Relaxed structures from a DFT study of Zn on Ga's site at the Ga core of the 90° Shockley partial in GaAs (F-43m)

They can include metastable forms and reference structures, such as a clean host or a free molecule. Learned potentials proposed many of the starting structures, and made any amorphous part.

The defect in the dipole's cell (As288Ga287Zn, charge +3), relaxed in r2SCAN:
576
Lattice="19.6274 -19.6999 0.0151 21.968 19.6999 -0.0305 0 0 16.0337" pbc="T T T"
As 20.429 -16.829 0.025
Ga 22.71 -15.99 0.034
As 15.679 -13.542 0.017
As 22.614 -13.536 0.019
Ga 17.998 -12.72 0.016
Ga 24.887 -12.666 0.014
As 10.979 -10.268 0.027
As 24.871 -10.226 0.002
Ga 13.311 -9.438 0.004
Ga 20.284 -9.44 0.002
Ga 29.504 -6.191 0.009
Ga 8.609 -6.126 0.027
As 8.537 -3.653 0.037
As 29.564 -3.736 0.003
Ga 3.818 -2.871 0.032
Ga 1.117 0.416 0.042
As 35.447 2.819 0.006
As 7.615 2.894 0.013
Ga 37.758 3.701 -0.005
As 30.598 6.098 0.03
As 16.696 6.182 -0.014
As 23.578 6.165 -0.013
Ga 32.936 6.942 0.002
Ga 25.911 6.976 -0.004
As 19.02 9.435 -0.007
As 25.949 9.438 -0.003
Ga 14.432 10.218 0.017
Ga 21.321 10.263 -0.012
Ga 28.277 10.256 0.013
As 21.285 12.717 -0.011
As 28.258 12.726 0.002
Ga 16.694 13.467 -0.014
Ga 23.589 13.54 -0.009
As 23.483 15.995 -0.013
Ga 18.859 16.797 -0.017
As 3.469 -0.419 0.116
Ga 7.99 0.434 0.127
Ga 30.584 3.613 0.081
As 14.408 12.652 0.062
Ga 31.877 -3.014 0.21
As 32.437 -0.626 0.723
As 34.73 -0.62 1.742
Ga 11.083 0.693 1.795
As 12.239 -3.608 1.895
As 28.788 -0.473 1.936
As 15.061 -0.426 1.948
As 21.981 -0.415 1.94
Ga 24.334 0.431 1.907
As 16.984 -16.823 2.021
Ga 19.284 -15.989 2.029
As 19.167 -13.538 2.019
As 26.034 -13.494 2.003
Ga 14.469 -12.761 2.021
Ga 21.466 -12.713 2.019
As 14.465 -10.278 2.014
As 21.434 -10.259 2.006
As 28.295 -10.227 1.989
Ga 16.8 -9.455 2.008
Ga 30.608 -9.488 1.994
Ga 9.813 -9.416 2.034
Ga 23.731 -9.425 2.006
As 30.605 -7.067 2
As 16.845 -6.987 1.998
As 23.764 -6.975 1.995
As 9.825 -6.921 2.026
Ga 19.179 -6.167 1.994
Ga 26.066 -6.159 1.994
Ga 12.171 -6.099 1.962
As 5.039 -3.671 2.04
As 19.308 -3.705 1.983
As 26.162 -3.706 1.984
Ga 35.112 -3.038 2.006
Ga 14.662 -2.853 1.955
Ga 21.646 -2.863 1.978
Ga 28.469 -2.928 2.002
Ga 17.404 0.404 1.956
Ga 39.288 0.427 1.985
As 4.232 2.873 2.021
As 17.684 2.858 1.961
As 24.63 2.876 1.97
As 10.905 3.075 1.967
Ga 34.155 3.563 2.01
Ga 20.003 3.697 1.972
Ga 27.006 3.67 1.987
Ga 6.471 3.771 1.991
Ga 13.221 3.824 1.973
As 27.083 6.137 1.994
As 34.099 6.062 1.998
As 13.252 6.241 1.992
As 20.119 6.151 1.985
Ga 29.433 6.933 2.04
Ga 15.566 6.99 1.991
Ga 22.432 6.988 1.99
Ga 8.675 7.053 1.955
As 15.577 9.422 2.015
As 22.471 9.445 1.994
As 29.459 9.42 2.017
Ga 17.872 10.242 1.998
Ga 24.789 10.269 1.999
As 17.836 12.687 2.001
As 24.768 12.731 1.998
Ga 20.123 13.523 1.995
Ga 27.086 13.563 2.008
As 20.015 15.975 1.987
Ga 22.296 16.813 1.99
As 21.983 19.27 2.01
Ga 32.893 -6.296 2.108
Ga 7.356 -2.8 2.076
Ga 4.666 0.432 2.098
As 31.706 2.769 2.134
As 32.858 -3.869 2.235
As 7.075 -0.337 2.249
Ga 31.033 0.396 2.446
As 11.766 -0.413 3.84
Ga 11.141 -2.839 3.945
As 38.087 -0.434 3.924
Ga 27.644 0.407 3.89
Ga 35.7 0.41 3.882
Ga 14.068 0.466 3.941
As 20.441 -16.829 4.032
Ga 22.723 -15.991 4.04
As 15.674 -13.553 4.021
As 22.612 -13.543 4.025
Ga 17.995 -12.728 4.02
Ga 24.893 -12.708 4.02
As 10.979 -10.278 4.032
As 17.969 -10.27 4.01
As 24.858 -10.266 4.008
Ga 27.146 -9.455 3.998
Ga 13.302 -9.418 4.012
Ga 20.285 -9.446 4.009
As 20.326 -6.988 3.997
As 27.153 -7.028 3.997
As 13.327 -6.926 3.993
Ga 29.465 -6.325 4.004
Ga 15.686 -6.155 3.999
Ga 22.637 -6.153 3.996
Ga 8.667 -6.043 4.038
As 29.46 -3.913 3.991
As 36.244 -3.769 4.029
As 15.788 -3.687 3.983
As 22.758 -3.698 3.983
Ga 3.801 -2.878 4.035
Ga 18.168 -2.876 3.983
Ga 25.072 -2.868 3.984
As 18.529 -0.428 3.956
As 25.341 -0.417 3.953
Ga 1.155 0.42 4.022
Ga 20.882 0.424 3.959
As 28.144 2.829 4.015
As 14.293 2.903 3.952
As 21.139 2.873 3.973
As 35.417 2.85 3.998
As 7.547 3.006 4.029
Ga 16.604 3.709 3.966
Ga 23.48 3.707 3.976
Ga 37.754 3.69 3.986
Ga 9.781 3.905 4.005
As 16.68 6.153 3.993
As 23.589 6.165 3.988
As 9.819 6.308 3.963
Ga 32.938 6.927 4.011
Ga 12.124 7.048 3.99
Ga 18.986 6.973 3.988
Ga 25.923 6.984 3.995
As 19.014 9.42 3.997
As 12.126 9.465 4.001
As 25.966 9.453 3.999
Ga 14.44 10.206 4.027
Ga 21.314 10.255 3.998
Ga 28.298 10.285 4.013
As 21.28 12.709 3.998
As 28.303 12.772 4.007
Ga 16.694 13.484 4.013
Ga 23.582 13.533 3.999
As 23.472 15.988 3.996
Ga 18.86 16.815 3.983
As 8.682 -3.527 4.05
As 3.493 -0.419 4.065
Ga 30.568 3.605 4.13
As 30.592 6.09 4.073
As 14.426 12.63 4.072
Ga 31.671 -3.041 4.237
Ga 8.055 0.625 4.36
As 31.154 -0.638 4.765
Ga 10.295 0.701 5.415
As 28.85 -0.62 5.749
As 34.785 -0.484 5.929
Ga 39.261 0.415 5.938
As 10.918 3.005 5.939
Ga 13.196 3.78 5.918
As 16.962 -16.832 6.024
Ga 19.271 -16.002 6.032
As 19.158 -13.549 6.027
As 26.03 -13.487 6.042
Ga 14.507 -12.719 6.026
Ga 21.46 -12.724 6.028
As 14.484 -10.251 6.013
As 21.427 -10.27 6.015
As 28.296 -10.221 6.008
Ga 30.605 -9.468 6.025
Ga 9.815 -9.419 6.037
Ga 16.815 -9.445 6.013
Ga 23.724 -9.439 6.01
As 16.855 -6.983 5.996
As 23.753 -6.991 6.002
As 30.603 -7.043 6.031
As 9.827 -6.923 6.038
Ga 19.187 -6.165 5.998
Ga 26.054 -6.191 6.002
Ga 12.172 -6.097 6.018
As 5.011 -3.704 6.033
As 19.316 -3.706 5.981
As 26.125 -3.748 5.996
As 12.226 -3.596 6.027
Ga 28.426 -3.023 5.976
Ga 14.649 -2.894 6.013
Ga 21.653 -2.863 5.987
Ga 35.085 -2.946 6.016
Ga 7.317 -2.836 6.045
As 15.075 -0.437 5.958
As 21.966 -0.415 5.977
Ga 17.457 0.423 5.97
Ga 24.295 0.443 5.974
As 4.222 2.879 6.041
As 17.695 2.871 5.979
As 24.609 2.885 5.99
Ga 20.024 3.701 5.982
Ga 26.972 3.697 5.99
Ga 34.235 3.68 6.04
Ga 6.466 3.779 6.047
As 34.153 6.141 6.014
As 13.252 6.206 5.979
As 20.12 6.154 5.992
As 27.071 6.157 6.007
Ga 15.559 6.981 5.996
Ga 22.438 6.982 5.994
Ga 29.417 6.962 6.048
Ga 8.676 7.055 5.984
As 15.576 9.414 6.028
As 22.47 9.437 6.001
As 29.453 9.44 6.025
Ga 17.874 10.228 6.002
Ga 24.787 10.256 6.004
As 17.845 12.67 6.005
As 24.757 12.716 6.003
Ga 20.124 13.53 6
Ga 27.073 13.538 6.007
As 20.016 15.986 5.992
Ga 22.299 16.823 5.998
As 21.994 19.282 5.984
Ga 32.901 -6.285 6.086
Ga 4.506 0.426 6.114
As 31.907 2.818 6.149
As 32.871 -3.854 6.167
As 6.812 -0.413 6.182
Ga 32.556 0.439 6.457
As 10.432 -0.346 7.756
As 25.504 -0.417 7.913
Ga 27.901 0.42 7.883
Ga 35.94 0.385 7.885
Ga 9.816 3.844 7.938
As 20.429 -16.829 8.042
As 15.679 -13.543 8.034
As 22.613 -13.536 8.036
Ga 17.999 -12.724 8.033
Ga 24.886 -12.666 8.031
As 10.978 -10.269 8.044
As 17.97 -10.266 8.02
As 24.87 -10.226 8.019
Ga 13.311 -9.443 8.021
Ga 20.286 -9.443 8.019
Ga 27.166 -9.407 8.009
As 13.352 -6.965 8.001
As 20.326 -6.984 8.006
As 27.195 -6.968 8.01
Ga 15.703 -6.179 8.005
Ga 22.641 -6.153 8.006
Ga 29.503 -6.188 8.026
Ga 8.608 -6.127 8.043
As 36.236 -3.795 8.003
As 15.836 -3.713 7.988
As 22.765 -3.693 7.994
As 29.564 -3.734 8.019
Ga 3.817 -2.871 8.049
Ga 18.2 -2.886 7.99
Ga 25.084 -2.857 7.994
Ga 10.857 -2.808 7.969
As 18.535 -0.436 7.973
As 38.24 -0.44 7.977
Ga 20.865 0.426 7.975
Ga 14.42 0.659 7.964
As 35.447 2.818 8.023
As 7.613 2.897 8.029
As 21.138 2.873 7.99
As 28.18 2.857 7.973
As 14.283 3.034 7.976
Ga 23.476 3.714 7.994
Ga 37.758 3.7 8.012
Ga 16.64 3.754 7.987
As 30.598 6.097 8.047
As 16.691 6.184 8.003
As 23.58 6.167 8.004
As 9.823 6.258 7.977
Ga 32.936 6.94 8.019
Ga 12.127 7.006 7.986
Ga 19.002 6.988 8
Ga 25.913 6.977 8.013
As 12.132 9.428 8
As 19.018 9.433 8.01
As 25.95 9.439 8.014
Ga 14.431 10.216 8.034
Ga 21.32 10.262 8.005
Ga 28.277 10.256 8.03
As 21.284 12.716 8.006
As 28.258 12.727 8.019
Ga 16.694 13.466 8.003
Ga 23.588 13.539 8.008
As 23.483 15.995 8.004
Ga 18.859 16.796 8
Ga 22.709 -15.989 8.051
As 8.533 -3.653 8.054
As 3.469 -0.419 8.134
Ga 1.116 0.416 8.059
Ga 7.987 0.438 8.142
Ga 30.585 3.613 8.098
As 14.407 12.65 8.078
Ga 31.877 -3.013 8.227
As 32.436 -0.626 8.74
As 34.73 -0.62 9.759
Ga 11.044 0.688 9.826
As 12.227 -3.613 9.912
Ga 24.341 0.431 9.924
As 16.984 -16.823 10.038
Ga 19.284 -15.99 10.047
As 19.167 -13.539 10.037
As 26.032 -13.493 10.021
Ga 14.469 -12.762 10.038
Ga 21.466 -12.714 10.037
As 14.465 -10.28 10.031
As 21.435 -10.26 10.024
As 28.294 -10.225 10.006
Ga 16.802 -9.462 10.025
Ga 30.607 -9.486 10.009
Ga 23.731 -9.426 10.024
As 30.604 -7.066 10.015
As 16.849 -6.995 10.015
As 23.765 -6.975 10.013
As 9.823 -6.922 10.043
Ga 19.182 -6.172 10.01
Ga 26.067 -6.16 10.011
Ga 12.17 -6.107 9.98
As 19.314 -3.709 10.001
As 26.163 -3.706 10.002
Ga 35.112 -3.038 10.023
Ga 14.649 -2.891 9.958
Ga 21.652 -2.864 9.995
Ga 28.47 -2.927 10.02
As 28.788 -0.472 9.954
As 15.089 -0.433 9.975
As 21.99 -0.417 9.96
Ga 17.462 0.426 9.972
Ga 39.287 0.426 10.002
As 4.232 2.873 10.038
As 17.695 2.873 9.992
As 24.632 2.876 9.988
As 10.888 3.071 9.986
Ga 34.155 3.562 10.027
Ga 20.021 3.705 9.993
Ga 27.008 3.67 10.005
Ga 6.47 3.772 10.011
Ga 13.204 3.805 10.032
As 27.084 6.137 10.012
As 34.099 6.062 10.015
As 13.252 6.225 10.003
As 20.121 6.156 10.004
Ga 15.565 6.984 10.016
Ga 22.436 6.99 10.008
Ga 8.672 7.054 9.974
As 15.575 9.417 10.032
As 22.472 9.446 10.012
As 29.459 9.42 10.034
Ga 17.871 10.239 10.016
Ga 24.79 10.27 10.016
As 17.835 12.685 10.018
As 24.768 12.732 10.015
Ga 20.122 13.521 10.012
Ga 27.086 13.564 10.025
As 20.015 15.974 10.004
Ga 22.295 16.813 10.007
As 21.982 19.27 10.027
Ga 9.813 -9.417 10.052
Ga 32.893 -6.296 10.125
As 5.039 -3.67 10.057
Ga 7.355 -2.798 10.094
Ga 4.669 0.433 10.115
Ga 29.433 6.933 10.057
As 31.706 2.769 10.151
As 32.858 -3.869 10.252
As 7.08 -0.335 10.268
Ga 31.034 0.396 10.464
As 11.761 -0.416 11.853
As 38.087 -0.434 11.941
Ga 27.644 0.407 11.909
Ga 35.7 0.41 11.899
As 20.442 -16.829 12.049
As 15.674 -13.553 12.038
As 22.612 -13.543 12.043
Ga 17.995 -12.728 12.038
Ga 24.893 -12.708 12.039
As 10.979 -10.278 12.049
As 17.969 -10.27 12.029
As 24.858 -10.266 12.026
Ga 27.146 -9.455 12.016
Ga 13.302 -9.418 12.029
Ga 20.285 -9.446 12.026
As 20.326 -6.988 12.015
As 27.153 -7.027 12.015
As 13.327 -6.926 12.011
Ga 29.465 -6.325 12.02
Ga 15.686 -6.155 12.007
Ga 22.637 -6.153 12.014
As 29.46 -3.913 12.008
As 36.244 -3.769 12.046
As 15.788 -3.688 11.991
As 22.758 -3.698 12.002
Ga 18.168 -2.876 11.994
Ga 25.072 -2.868 12.001
Ga 11.139 -2.842 11.972
As 18.529 -0.428 11.985
As 25.341 -0.417 11.973
Ga 1.155 0.42 12.038
Ga 20.882 0.424 11.974
Ga 14.062 0.463 11.986
As 28.144 2.829 12.033
As 14.291 2.9 11.992
As 21.138 2.873 11.996
As 35.417 2.85 12.015
As 7.546 3.005 12.047
Ga 16.602 3.708 12.005
Ga 23.48 3.707 11.994
Ga 37.754 3.69 12.003
Ga 9.777 3.909 12.034
As 16.679 6.152 12.015
As 23.588 6.165 12.006
As 9.819 6.31 11.98
Ga 32.938 6.927 12.029
Ga 12.124 7.048 12.004
Ga 18.986 6.972 12.009
Ga 25.923 6.984 12.012
As 19.013 9.419 12.015
As 12.126 9.465 12.012
As 25.966 9.453 12.016
Ga 14.44 10.206 12.044
Ga 21.314 10.255 12.016
Ga 28.298 10.285 12.03
As 21.28 12.709 12.015
As 28.302 12.771 12.024
Ga 16.694 13.484 12.03
Ga 23.582 13.533 12.017
As 23.472 15.988 12.013
Ga 18.86 16.815 12
Ga 22.724 -15.991 12.059
Ga 8.667 -6.044 12.057
As 8.68 -3.528 12.067
Ga 3.801 -2.878 12.052
As 3.493 -0.419 12.08
Ga 30.568 3.605 12.147
As 30.592 6.09 12.09
As 14.426 12.63 12.087
Ga 31.671 -3.041 12.254
Ga 8.067 0.627 12.382
As 31.154 -0.638 12.783
Ga 10.305 0.702 13.447
As 28.85 -0.621 13.767
As 34.785 -0.484 13.946
As 16.962 -16.831 14.041
Ga 19.271 -16.002 14.049
As 19.158 -13.548 14.045
Ga 14.507 -12.718 14.043
Ga 21.46 -12.723 14.046
As 21.427 -10.269 14.034
As 14.484 -10.249 14.03
As 28.296 -10.221 14.025
Ga 30.606 -9.47 14.04
Ga 16.813 -9.438 14.029
Ga 23.724 -9.438 14.028
As 16.851 -6.975 14.012
As 23.752 -6.99 14.02
As 30.604 -7.044 14.047
Ga 19.184 -6.161 14.014
Ga 26.054 -6.191 14.02
Ga 12.173 -6.089 14.036
As 5.012 -3.704 14.05
As 19.31 -3.701 13.999
As 26.124 -3.748 14.014
As 12.239 -3.592 14.044
Ga 28.426 -3.023 13.993
Ga 14.663 -2.854 14.015
Ga 21.647 -2.862 14.003
Ga 35.086 -2.946 14.033
As 15.044 -0.427 13.988
As 21.958 -0.414 13.997
Ga 17.396 0.402 13.983
Ga 24.288 0.442 13.991
Ga 39.262 0.415 13.955
As 17.682 2.856 14.009
As 24.607 2.884 14.008
As 10.926 3.009 13.955
Ga 20.005 3.694 14.003
Ga 26.97 3.697 14.008
Ga 13.21 3.791 13.978
As 20.118 6.148 14.011
As 34.153 6.142 14.031
As 13.25 6.216 13.99
As 27.071 6.157 14.025
Ga 15.558 6.984 14.021
Ga 22.434 6.979 14.011
Ga 8.678 7.054 14.004
As 15.577 9.417 14.045
As 22.469 9.435 14.018
As 29.454 9.44 14.042
Ga 17.875 10.23 14.02
Ga 24.786 10.255 14.021
As 17.846 12.671 14.022
As 24.757 12.715 14.02
Ga 20.125 13.531 14.017
Ga 27.073 13.538 14.024
As 20.017 15.987 14.008
Ga 22.299 16.823 14.015
As 21.995 19.282 14
As 26.032 -13.488 14.06
Ga 9.815 -9.418 14.054
As 9.829 -6.922 14.056
Ga 32.901 -6.285 14.102
Ga 7.317 -2.834 14.063
Ga 4.508 0.425 14.129
As 4.223 2.879 14.059
Ga 34.236 3.68 14.057
Ga 6.467 3.777 14.067
Ga 29.417 6.962 14.066
As 32.871 -3.854 14.183
As 6.813 -0.412 14.198
As 31.907 2.819 14.166
Ga 32.556 0.439 14.474
As 10.415 -0.348 15.776
As 25.5 -0.417 15.93
Ga 27.898 0.42 15.9
Ga 35.941 0.385 15.902
As 17.968 -10.261 16.037
Ga 27.167 -9.408 16.026
As 13.353 -6.96 16.018
As 20.323 -6.98 16.023
As 27.196 -6.968 16.027
Ga 15.701 -6.161 16.021
Ga 22.638 -6.151 16.023
As 36.236 -3.794 16.02
As 15.826 -3.699 16.005
As 22.76 -3.691 16.01
Ga 18.187 -2.876 16.006
Ga 25.08 -2.857 16.011
Ga 10.864 -2.808 15.985
As 18.511 -0.429 15.988
As 38.241 -0.44 15.993
Ga 20.841 0.424 15.992
Zn 14.37 0.653 15.983
As 21.131 2.87 16.006
As 28.179 2.857 15.989
As 14.276 3.01 15.995
Ga 16.589 3.75 16.003
Ga 23.468 3.712 16.011
Ga 9.82 3.838 15.956
As 9.827 6.255 15.994
Ga 12.13 7.01 16.003
Ga 18.998 6.99 16.016
As 12.132 9.431 16.016
